Relaxed structures: F-43m InSb(110) on Ia-3 La2O3(110)

6 cells of InSb(110) on 2 of La2O3(110), with [1-1-1] along [001]; the film is strained by +0.2% and +0.2% in the plane and −0.1% along its normal. The learned potential PET-MAD placed the film on the substrate, for up to three pairs of terminations. DFT then relaxed up to 6 Å on each side of the interface, with the rest of the substrate held and the rest of the film rigid, and the same atoms of each slab alone.

The interface (60 In, 80 La, 120 O and 60 Sb atoms), relaxed in r2SCAN+rVV10:
320
Lattice="6.5441 9.2548 0 -13.0883 9.2548 0 0 0 56" pbc="T T F"
La 1.867 5.608 7.022
La -1.405 14.863 7.022
O -3.95 8.563 7.119
O 5.866 8.563 7.119
O -7.515 10.188 7.073
O 2.301 10.188 7.073
O -5.606 5.542 7.205
La -1.835 7.83 7.23
O -8.879 14.797 7.205
La -5.107 17.085 7.23
O -0.43 5.976 7.313
La -8.379 12.456 7.262
La 1.437 12.456 7.262
O -3.702 15.231 7.313
O 2.182 3.456 7.426
La -5.23 10.528 7.425
La 4.586 10.528 7.425
O -1.09 12.711 7.426
O -2.876 3.511 7.52
O -6.148 12.766 7.52
O -10.645 9.176 8.738
O -0.828 9.176 8.738
La -5.065 7.072 8.82
La 4.751 7.072 8.82
O -7.581 6.875 8.903
O 2.235 6.875 8.903
O -0.577 2.401 9.048
La -1.573 4.601 9.043
O -3.849 11.656 9.048
La -4.845 13.856 9.043
O -2.661 6.83 9.144
La -8.212 9.248 9.094
La 1.604 9.248 9.094
O -5.933 16.084 9.144
O -5.814 9.372 9.39
O 4.002 9.372 9.39
La -11.321 11.447 9.356
La -1.505 11.446 9.356
O -8.82 11.604 9.375
O 0.996 11.604 9.375
La -1.453 7.955 10.934
La -4.725 17.21 10.934
O -2.71 3.474 10.966
O -5.479 5.976 10.956
O -5.982 12.729 10.966
O -8.751 15.23 10.956
La -1.475 1.429 11.132
O -0.543 5.659 11.077
La -7.994 6.041 11.133
La 1.822 6.041 11.133
La -4.747 10.683 11.132
O -3.815 14.914 11.077
O 2.224 3.686 11.205
O -1.048 12.94 11.205
La -5.077 3.617 11.341
O -8.95 8.359 11.268
O 0.866 8.359 11.268
O -12.203 10.138 11.283
O -2.386 10.138 11.283
La -8.349 12.872 11.341
O -5.649 9.246 12.813
O 4.167 9.246 12.813
La -1.823 4.759 12.885
O -2.488 7.166 12.903
La -5.095 14.014 12.885
O -5.76 16.421 12.903
O -9.032 11.274 13.024
O 0.784 11.274 13.024
La 1.636 2.314 13.113
La -4.908 6.941 13.113
La 4.908 6.941 13.113
La -1.636 11.569 13.113
O -0.784 2.609 13.203
O -4.056 11.863 13.203
O -7.328 6.716 13.324
O 2.488 6.716 13.324
La -7.994 9.123 13.342
La 1.822 9.123 13.342
O -4.167 4.636 13.414
O -7.439 13.891 13.414
La -1.45 1.025 14.889
La -4.722 10.28 14.889
O 2.377 3.726 14.96
O -0.895 5.52 14.974
O -12.047 10.208 15.049
O -2.231 10.208 15.049
O -0.895 12.981 14.96
O -4.167 14.775 14.974
La -1.822 7.834 15.117
La -8.367 12.462 15.117
La 1.45 12.462 15.117
La -5.095 17.089 15.117
O -9.265 8.241 15.185
O 0.551 8.241 15.185
La -8.367 5.916 15.345
La 1.45 5.916 15.345
O -4.313 7.937 15.26
O 5.503 7.937 15.26
O -7.095 10.424 15.274
O 2.721 10.424 15.274
O -4.056 4.558 16.821
O -7.328 13.812 16.821
O -1.041 2.271 16.91
La 1.45 2.446 16.892
O -4.313 11.525 16.91
La -1.822 11.7 16.892
O -7.095 7.071 17.031
O 2.721 7.071 17.031
La -1.636 4.627 17.121
La -8.18 9.255 17.121
La 1.636 9.255 17.121
La -4.908 13.882 17.121
O -9.265 11.438 17.21
O 0.551 11.438 17.21
La -4.722 6.809 17.349
O -2.231 6.984 17.331
La -7.994 16.064 17.349
O -5.503 16.239 17.331
O 0.784 4.697 17.421
O -2.488 13.952 17.421
La -4.722 3.339 18.896
La -7.994 12.594 18.896
O -9.265 8.085 18.967
O 0.551 8.085 18.967
O -12.047 10.572 18.982
O -2.231 10.572 18.982
La -1.45 1.42 19.124
La -7.994 6.048 19.124
La 1.822 6.048 19.124
O -7.095 10.269 19.057
O 2.721 10.269 19.057
La -4.722 10.675 19.124
O -4.314 8.302 19.192
O 5.503 8.302 19.192
O -2.377 3.735 19.267
O -5.649 5.528 19.282
O -5.649 12.99 19.267
O -8.921 14.783 19.282
La -11.639 8.23 19.353
La -1.822 8.23 19.353
O -2.415 13.874 20.807
O 0.904 4.607 20.858
La -8.371 9.409 20.903
La 1.447 9.383 20.895
O 0.742 11.771 20.862
O -2.478 6.653 21.049
O -9.011 11.864 20.988
O -5.765 15.878 21.039
La 4.897 6.925 21.115
La -1.654 11.565 21.11
La -4.896 6.963 21.156
O 2.476 7.225 21.205
O -7.308 7.275 21.21
La -11.451 11.544 21.175
O -0.767 2.101 21.319
La -1.423 4.499 21.306
O -4.081 11.32 21.341
O -0.931 9.231 21.401
O -10.706 9.265 21.379
La -4.73 13.734 21.355
La -7.972 5.676 22.896
O 2.386 10.18 22.937
La 1.84 5.681 22.963
O 5.601 8.338 22.98
O -7.529 10.245 23.022
O -8.797 14.815 23.032
O -5.491 5.642 23.095
La -1.784 7.902 23.131
O -4.103 8.278 23.127
La 1.462 12.494 23.078
O -2.707 3.667 23.172
La -8.378 12.495 23.208
O -0.996 12.589 23.21
La -5.133 17.071 23.17
O -5.976 12.883 23.325
O -3.801 15.04 23.292
O 2.305 3.278 23.425
O -0.618 5.801 23.375
La 4.731 10.532 23.388
La -5.027 10.566 23.495
O -0.774 9.405 24.514
O -10.656 9.441 24.557
O 2.294 7.076 24.703
O -0.461 2.623 24.795
O -7.601 6.998 24.771
La 4.702 7.162 24.856
O -3.616 11.887 24.875
O -6.126 15.788 24.897
La -1.668 4.579 24.963
La -5.213 7.129 24.975
La -8.243 9.191 24.978
La -4.831 13.931 25.035
O -5.9 9.26 25.141
La 1.694 9.325 25.069
O 1.033 11.634 25.142
La -1.299 11.471 25.192
O 4.002 9.334 25.287
La -11.357 11.388 25.359
O -2.96 6.444 25.921
O -8.976 11.457 25.881
In -2.127 6.769 27.821
Sb 6.213 9.139 27.77
Sb -0.488 9.127 27.887
In -8.369 11.444 27.904
Sb -6.908 13.848 27.863
Sb -0.451 13.776 27.855
Sb -0.247 4.515 27.964
Sb -6.808 9.003 28.026
In -1.737 2.178 28.503
In 4.804 6.889 28.683
In -8.34 6.812 28.753
In -1.791 11.453 28.778
Sb -3.74 6.743 30.24
Sb -10.246 11.415 30.198
In -5.496 4.521 30.31
In 0.969 9.136 30.298
In -12.067 9.229 30.293
Sb 2.663 11.428 30.335
In -5.559 13.761 30.328
In 1.124 4.4 30.405
Sb 2.624 6.824 30.402
In -5.439 8.978 30.436
Sb -3.978 11.415 30.456
Sb -3.982 16.093 30.453
In -2.216 2.181 32.66
Sb -0.585 4.495 32.66
In -8.76 6.809 32.66
In -2.216 6.809 32.66
In 4.328 6.809 32.66
Sb -7.129 9.123 32.66
Sb -0.585 9.123 32.66
Sb 5.959 9.123 32.66
In -8.76 11.436 32.66
In -2.216 11.436 32.66
Sb -7.129 13.75 32.66
Sb -0.585 13.75 32.66
In -5.488 4.495 34.965
In 1.056 4.495 34.965
Sb -3.857 6.809 34.965
Sb 2.687 6.809 34.965
In -12.032 9.122 34.965
In -5.488 9.122 34.965
In 1.056 9.122 34.965
Sb -10.401 11.436 34.965
Sb -3.857 11.436 34.965
Sb 2.687 11.436 34.965
In -5.488 13.75 34.965
Sb -3.857 16.064 34.965
In -2.216 2.181 37.269
Sb -0.585 4.495 37.269
In -8.76 6.809 37.269
In -2.216 6.809 37.269
In 4.328 6.809 37.269
Sb -7.129 9.123 37.269
Sb -0.585 9.123 37.269
Sb 5.959 9.123 37.269
In -8.76 11.436 37.269
In -2.216 11.436 37.269
Sb -7.129 13.75 37.269
Sb -0.585 13.75 37.269
In -5.488 4.495 39.574
In 1.056 4.495 39.574
Sb -3.857 6.809 39.574
Sb 2.687 6.809 39.574
In -12.032 9.122 39.574
In -5.488 9.122 39.574
In 1.056 9.122 39.574
Sb -10.401 11.436 39.574
Sb -3.857 11.436 39.574
Sb 2.687 11.436 39.574
In -5.488 13.75 39.574
Sb -3.857 16.064 39.574
In -2.216 2.181 41.879
Sb -0.585 4.495 41.879
In -8.76 6.809 41.879
In -2.216 6.809 41.879
In 4.328 6.809 41.879
Sb -7.129 9.123 41.879
Sb -0.585 9.123 41.879
Sb 5.959 9.123 41.879
In -8.76 11.436 41.879
In -2.216 11.436 41.879
Sb -7.129 13.75 41.879
Sb -0.585 13.75 41.879
In -5.488 4.495 44.183
In 1.056 4.495 44.183
Sb -3.857 6.809 44.183
Sb 2.687 6.809 44.183
In -12.032 9.122 44.183
In -5.488 9.122 44.183
In 1.056 9.122 44.183
Sb -10.401 11.436 44.183
Sb -3.857 11.436 44.183
Sb 2.687 11.436 44.183
In -5.488 13.75 44.183
Sb -3.857 16.064 44.183
In -2.269 2.186 46.545
Sb -0.633 4.499 46.456
In -8.813 6.813 46.545
In -2.269 6.813 46.545
In 4.276 6.813 46.545
Sb -7.177 9.127 46.456
Sb -0.633 9.127 46.456
Sb 5.911 9.127 46.456
In -8.813 11.441 46.545
In -2.269 11.441 46.545
Sb -7.177 13.754 46.456
Sb -0.633 13.754 46.456
In -5.016 4.499 48.224
In 1.528 4.499 48.224
In -11.56 9.127 48.224
In -5.016 9.127 48.224
In 1.528 9.127 48.224
In -5.016 13.754 48.224
Sb -3.656 6.813 49.039
Sb 2.888 6.813 49.039
Sb -10.2 11.44 49.039
Sb -3.656 11.441 49.039
Sb 2.888 11.441 49.039
Sb -3.656 16.068 49.039

The strained slab of F-43m InSb(110) alone (60 In and 60 Sb atoms), relaxed in r2SCAN+rVV10:
120
Lattice="6.5441 9.2548 0 -13.0883 9.2548 0 0 0 34.56" pbc="T T F"
Sb -0.383 4.506 6.648
Sb -6.924 9.137 6.646
Sb -0.383 9.136 6.648
Sb 6.162 9.132 6.646
Sb -6.924 13.762 6.645
Sb -0.382 13.765 6.647
In -1.75 2.191 7.472
In -8.294 6.824 7.472
In -1.75 6.821 7.472
In 4.794 6.819 7.472
In -8.294 11.449 7.472
In -1.75 11.451 7.471
In -5.558 4.507 9.142
In 0.986 4.506 9.142
In -12.103 9.134 9.142
In -5.558 9.135 9.142
In 0.986 9.134 9.142
In -5.558 13.762 9.142
Sb -3.913 6.821 9.248
Sb 2.63 6.82 9.248
Sb -10.458 11.448 9.248
Sb -3.914 11.449 9.248
Sb 2.63 11.448 9.248
Sb -3.914 16.076 9.248
In -2.22 2.19 11.518
Sb -0.59 4.504 11.518
In -8.764 6.817 11.518
In -2.22 6.817 11.518
In 4.324 6.817 11.518
Sb -7.134 9.132 11.518
Sb -0.59 9.132 11.518
Sb 5.955 9.132 11.518
In -8.764 11.445 11.518
In -2.22 11.445 11.518
Sb -7.134 13.759 11.518
Sb -0.59 13.759 11.518
In -5.492 4.504 13.822
In 1.052 4.504 13.822
Sb -3.861 6.818 13.822
Sb 2.683 6.818 13.822
In -12.036 9.131 13.822
In -5.492 9.131 13.822
In 1.052 9.131 13.822
Sb -10.406 11.445 13.822
Sb -3.861 11.445 13.822
Sb 2.683 11.445 13.822
In -5.492 13.759 13.822
Sb -3.861 16.073 13.822
In -2.22 2.19 16.127
Sb -0.59 4.504 16.127
In -8.764 6.817 16.127
In -2.22 6.817 16.127
In 4.324 6.817 16.127
Sb -7.134 9.132 16.127
Sb -0.59 9.132 16.127
Sb 5.955 9.132 16.127
In -8.764 11.445 16.127
In -2.22 11.445 16.127
Sb -7.134 13.759 16.127
Sb -0.59 13.759 16.127
In -5.492 4.504 18.431
In 1.052 4.504 18.431
Sb -3.861 6.818 18.431
Sb 2.683 6.818 18.431
In -12.036 9.131 18.431
In -5.492 9.131 18.431
In 1.052 9.131 18.431
Sb -10.406 11.445 18.431
Sb -3.861 11.445 18.431
Sb 2.683 11.445 18.431
In -5.492 13.759 18.431
Sb -3.861 16.073 18.431
In -2.22 2.19 20.736
Sb -0.59 4.504 20.736
In -8.764 6.817 20.736
In -2.22 6.817 20.736
In 4.324 6.817 20.736
Sb -7.134 9.132 20.736
Sb -0.59 9.132 20.736
Sb 5.955 9.132 20.736
In -8.764 11.445 20.736
In -2.22 11.445 20.736
Sb -7.134 13.759 20.736
Sb -0.59 13.759 20.736
In -5.492 4.504 23.041
In 1.052 4.504 23.041
Sb -3.861 6.818 23.041
Sb 2.683 6.818 23.041
In -12.036 9.131 23.041
In -5.492 9.131 23.041
In 1.052 9.131 23.041
Sb -10.406 11.445 23.041
Sb -3.861 11.445 23.041
Sb 2.683 11.445 23.041
In -5.492 13.759 23.041
Sb -3.861 16.073 23.041
Sb -0.637 4.508 25.313
Sb -7.181 9.136 25.313
Sb -0.637 9.136 25.313
Sb 5.907 9.136 25.313
Sb -7.181 13.763 25.313
Sb -0.637 13.763 25.313
In -2.273 2.195 25.403
In -8.817 6.822 25.403
In -2.273 6.822 25.403
In 4.271 6.822 25.403
In -8.817 11.449 25.403
In -2.273 11.449 25.403
In -5.02 4.508 27.082
In 1.524 4.508 27.082
In -11.564 9.136 27.082
In -5.02 9.136 27.082
In 1.524 9.136 27.082
In -5.02 13.763 27.082
Sb -3.66 6.822 27.896
Sb 2.884 6.822 27.896
Sb -10.204 11.449 27.896
Sb -3.66 11.449 27.896
Sb 2.884 11.449 27.896
Sb -3.66 16.077 27.896

The interface (60 In, 80 La, 120 O and 60 Sb atoms), relaxed in r2SCAN+rVV10:
320
Lattice="6.5441 9.2548 0 -13.0883 9.2548 0 0 0 56" pbc="T T F"
O 0.89 4.561 6.978
La -8.377 9.527 7.035
La 1.439 9.527 7.035
O -8.988 11.761 7.047
O 0.828 11.761 7.047
O -2.382 13.815 6.978
O -2.701 6.402 7.179
La -4.869 6.988 7.24
O -5.974 15.656 7.179
La -8.14 16.243 7.24
La 1.665 2.4 7.266
O -7.165 7.501 7.258
O 2.652 7.501 7.258
La -1.607 11.655 7.266
La -1.365 4.477 7.425
La -4.638 13.732 7.425
O -0.659 2.122 7.516
O -3.931 11.377 7.516
O -10.521 9.3 7.59
O -0.705 9.3 7.59
La -8 5.77 8.755
La 1.816 5.771 8.755
O -4.188 8.332 8.922
O 5.628 8.331 8.922
O -5.491 5.663 8.962
La -1.796 7.83 9.045
O -7.461 10.192 9.008
O 2.355 10.192 9.008
O -8.764 14.918 8.962
La -5.069 17.084 9.045
La -8.335 12.527 9.142
La 1.481 12.527 9.142
O -2.686 3.611 9.237
O -0.551 5.779 9.239
O -5.958 12.866 9.237
O -3.823 15.034 9.239
O 2.262 3.368 9.286
O -1.01 12.623 9.286
La -1.785 1.32 9.353
La -5.057 10.575 9.353
O -10.604 9.168 10.837
O -0.788 9.168 10.837
O -7.58 6.903 10.902
O 2.236 6.903 10.902
La -5.093 7.082 10.934
La 4.723 7.082 10.934
O -0.532 2.456 11.059
La -1.616 4.638 11.139
La -8.191 9.261 11.139
La 1.626 9.261 11.139
O -3.804 11.711 11.059
La -4.888 13.893 11.139
O -2.722 6.813 11.19
O -5.994 16.067 11.19
La -11.262 11.44 11.35
La -1.446 11.44 11.35
O -8.776 11.613 11.349
O 1.04 11.613 11.349
O -5.745 9.308 11.432
O 4.071 9.308 11.432
La -11.266 7.966 12.891
La -1.45 7.966 12.891
O -2.721 3.458 12.962
O -5.503 5.945 12.976
O -5.993 12.713 12.962
O -8.775 15.2 12.976
La -1.45 1.42 13.119
O -0.551 5.642 13.051
La -7.994 6.048 13.119
La 1.822 6.048 13.119
La -4.722 10.675 13.119
O -3.823 14.896 13.051
O 2.231 3.675 13.187
O -1.041 12.929 13.187
La -5.095 3.602 13.348
O -8.921 8.362 13.262
O 0.895 8.362 13.262
O -12.193 10.156 13.277
O -2.377 10.156 13.277
La -8.367 12.857 13.348
O -5.649 9.246 14.823
O 4.167 9.246 14.823
La -1.823 4.759 14.895
O -2.488 7.166 14.912
La -5.095 14.014 14.895
O -5.76 16.421 14.912
O -9.032 11.274 15.033
O 0.784 11.274 15.033
La 1.636 2.314 15.123
La -4.908 6.941 15.123
La 4.908 6.941 15.123
La -1.636 11.569 15.123
O -0.784 2.609 15.212
O -4.056 11.863 15.212
O -7.328 6.716 15.334
O 2.488 6.716 15.334
O -4.167 4.636 15.423
La -7.994 9.123 15.351
La 1.822 9.123 15.351
O -7.439 13.891 15.423
La -1.45 1.025 16.898
La -4.722 10.28 16.898
O 2.377 3.726 16.969
O -0.895 5.52 16.984
O -0.895 12.981 16.969
O -4.167 14.775 16.984
La -1.822 7.834 17.127
O -12.047 10.208 17.059
O -2.231 10.208 17.059
La -8.367 12.462 17.127
La 1.45 12.462 17.127
La -5.095 17.089 17.127
O -9.265 8.241 17.195
O 0.551 8.241 17.195
O -4.313 7.937 17.269
O 5.503 7.937 17.269
O -7.095 10.424 17.284
O 2.721 10.424 17.284
La -8.367 5.916 17.355
La 1.45 5.916 17.355
O -4.056 4.558 18.83
O -7.328 13.812 18.83
O -1.041 2.271 18.92
La 1.45 2.446 18.902
O -4.313 11.525 18.92
La -1.822 11.7 18.902
O -7.095 7.071 19.041
O 2.721 7.071 19.041
La -1.636 4.627 19.13
La -8.18 9.255 19.13
La 1.636 9.255 19.13
La -4.908 13.882 19.13
O -9.265 11.438 19.22
O 0.551 11.438 19.22
O -2.231 6.984 19.341
O -5.503 16.239 19.341
O 0.784 4.697 19.431
La -4.722 6.809 19.359
O -2.488 13.952 19.431
La -7.994 16.064 19.359
La -4.704 3.368 20.926
La -8.035 12.597 20.903
O -9.31 8.086 20.953
O 0.546 8.058 20.967
O -7.112 10.279 21.042
O -2.251 10.562 20.962
La -1.454 1.443 21.145
La -7.985 6.058 21.114
O -4.309 8.333 21.147
O 2.749 10.266 21.054
O -12.016 10.587 21.073
La -4.738 10.655 21.117
La 1.838 6.029 21.15
O 5.549 8.304 21.183
O -2.339 3.782 21.295
O -5.663 5.553 21.251
La -1.829 8.247 21.312
O -5.667 13.016 21.292
O -8.913 14.793 21.261
La -5.117 17.487 21.38
La -8.378 9.363 22.898
La 1.456 9.372 22.904
O -9.136 11.78 22.909
O 0.783 11.76 22.878
O -2.428 13.949 22.904
O 1.038 4.574 22.969
O -2.518 6.739 23.076
La -1.62 11.594 23.131
La 1.58 2.281 23.247
La 4.891 6.948 23.193
La -4.946 7.037 23.178
O -7.364 7.243 23.178
O 2.506 7.234 23.215
O -5.637 15.922 23.212
O -4.073 11.354 23.346
La -4.78 13.697 23.311
O -0.8 2.152 23.354
O -0.912 9.297 23.443
La -1.454 4.565 23.466
O -10.73 9.24 23.615
O -5.575 5.367 24.585
O -7.191 10.248 24.64
O 5.788 8.58 24.658
O -8.885 14.605 24.725
La -7.883 5.581 24.819
O 2.477 10.199 24.836
La 1.85 5.683 24.918
O -4.089 8.536 24.915
O -2.746 3.495 25.025
O -0.394 6.172 24.977
La -1.847 7.902 24.977
La -8.31 12.445 25.004
O -6.059 12.854 24.983
La 1.425 12.451 25.084
O -0.996 12.557 25.113
La -5.154 17.139 25.13
La 4.624 10.558 25.199
La -5.133 10.582 25.271
O 2.079 3.287 25.675
O -3.293 15.807 26.069
In -11.133 11.946 27.689
Sb -6.471 5.074 27.945
Sb 2.32 8.09 27.851
Sb -4.167 12.669 27.917
Sb 0.149 0.455 27.952
Sb -2.044 6.43 28.037
Sb -8.444 11.028 28.014
In -2.775 15.134 27.985
In -4.688 7.077 28.688
In -0.312 8.545 28.739
In -6.794 13.21 28.66
In 4.017 10.142 28.78
Sb 1.288 4.254 30.188
Sb -9.756 7.434 30.335
In 0.531 12.979 30.345
In 2.726 6.692 30.354
Sb -1.03 10.625 30.443
In -3.747 11.421 30.371
Sb -7.577 15.277 30.4
In -5.882 17.58 30.379
Sb -3.25 2.966 30.468
In -1.385 5.132 30.462
Sb -5.395 9.114 30.46
In -8.156 9.746 30.463
Sb 0.069 0.56 32.703
In 1.707 2.869 32.703
Sb -6.476 5.188 32.703
Sb -2.113 6.73 32.703
In -4.837 7.496 32.703
Sb 2.25 8.273 32.703
In -0.474 9.039 32.703
In 3.888 10.581 32.703
Sb -8.657 11.357 32.703
Sb -4.294 12.9 32.703
In -7.019 13.666 32.703
In -2.656 15.209 32.703
Sb -3.203 2.874 35.008
Sb 1.159 4.416 35.008
In -1.565 5.183 35.008
In 2.798 6.725 35.008
Sb -9.748 7.501 35.008
Sb -5.385 9.044 35.008
In -8.109 9.81 35.008
Sb -1.022 10.586 35.008
In -3.747 11.352 35.008
In 0.616 12.895 35.008
Sb -7.566 15.214 35.008
In -5.928 17.522 35.008
Sb 0.069 0.56 37.312
In 1.707 2.869 37.312
Sb -6.476 5.188 37.312
Sb -2.113 6.73 37.312
In -4.837 7.496 37.312
Sb 2.25 8.273 37.312
In -0.474 9.039 37.312
In 3.888 10.581 37.312
Sb -8.657 11.357 37.312
Sb -4.294 12.9 37.312
In -7.019 13.666 37.312
In -2.656 15.209 37.312
Sb -3.203 2.874 39.617
Sb 1.159 4.416 39.617
In -1.565 5.183 39.617
In 2.798 6.725 39.617
Sb -9.748 7.501 39.617
Sb -5.385 9.044 39.617
In -8.109 9.81 39.617
Sb -1.022 10.586 39.617
In -3.747 11.352 39.617
In 0.616 12.895 39.617
Sb -7.566 15.214 39.617
In -5.928 17.522 39.617
Sb 0.069 0.56 41.921
In 1.707 2.869 41.921
Sb -6.476 5.188 41.921
Sb -2.113 6.73 41.921
In -4.837 7.496 41.921
Sb 2.25 8.273 41.921
In -0.474 9.039 41.921
In 3.888 10.581 41.921
Sb -8.657 11.357 41.921
Sb -4.294 12.9 41.921
In -7.019 13.666 41.921
In -2.656 15.209 41.921
Sb -3.203 2.874 44.226
Sb 1.159 4.416 44.226
In -1.565 5.183 44.226
In 2.798 6.725 44.226
Sb -9.748 7.501 44.226
Sb -5.385 9.044 44.226
In -8.109 9.81 44.226
Sb -1.022 10.586 44.226
In -3.747 11.352 44.226
In 0.616 12.895 44.226
Sb -7.566 15.214 44.226
In -5.928 17.522 44.226
Sb 0.049 0.604 46.499
Sb -6.495 5.231 46.499
Sb -2.132 6.774 46.499
Sb 2.23 8.316 46.499
Sb -8.677 11.401 46.499
Sb -4.314 12.943 46.499
In 1.685 2.917 46.588
In -4.859 7.545 46.588
In -0.496 9.087 46.588
In 3.866 10.63 46.588
In -7.041 13.714 46.588
In -2.678 15.257 46.588
In -1.412 4.736 48.267
In 2.951 6.278 48.267
In -7.956 9.363 48.267
In -3.593 10.906 48.267
In 0.769 12.448 48.267
In -5.775 17.076 48.267
Sb -3.14 2.683 49.082
Sb 1.222 4.225 49.082
Sb -9.684 7.31 49.082
Sb -5.322 8.853 49.082
Sb -0.959 10.395 49.082
Sb -7.503 15.023 49.082
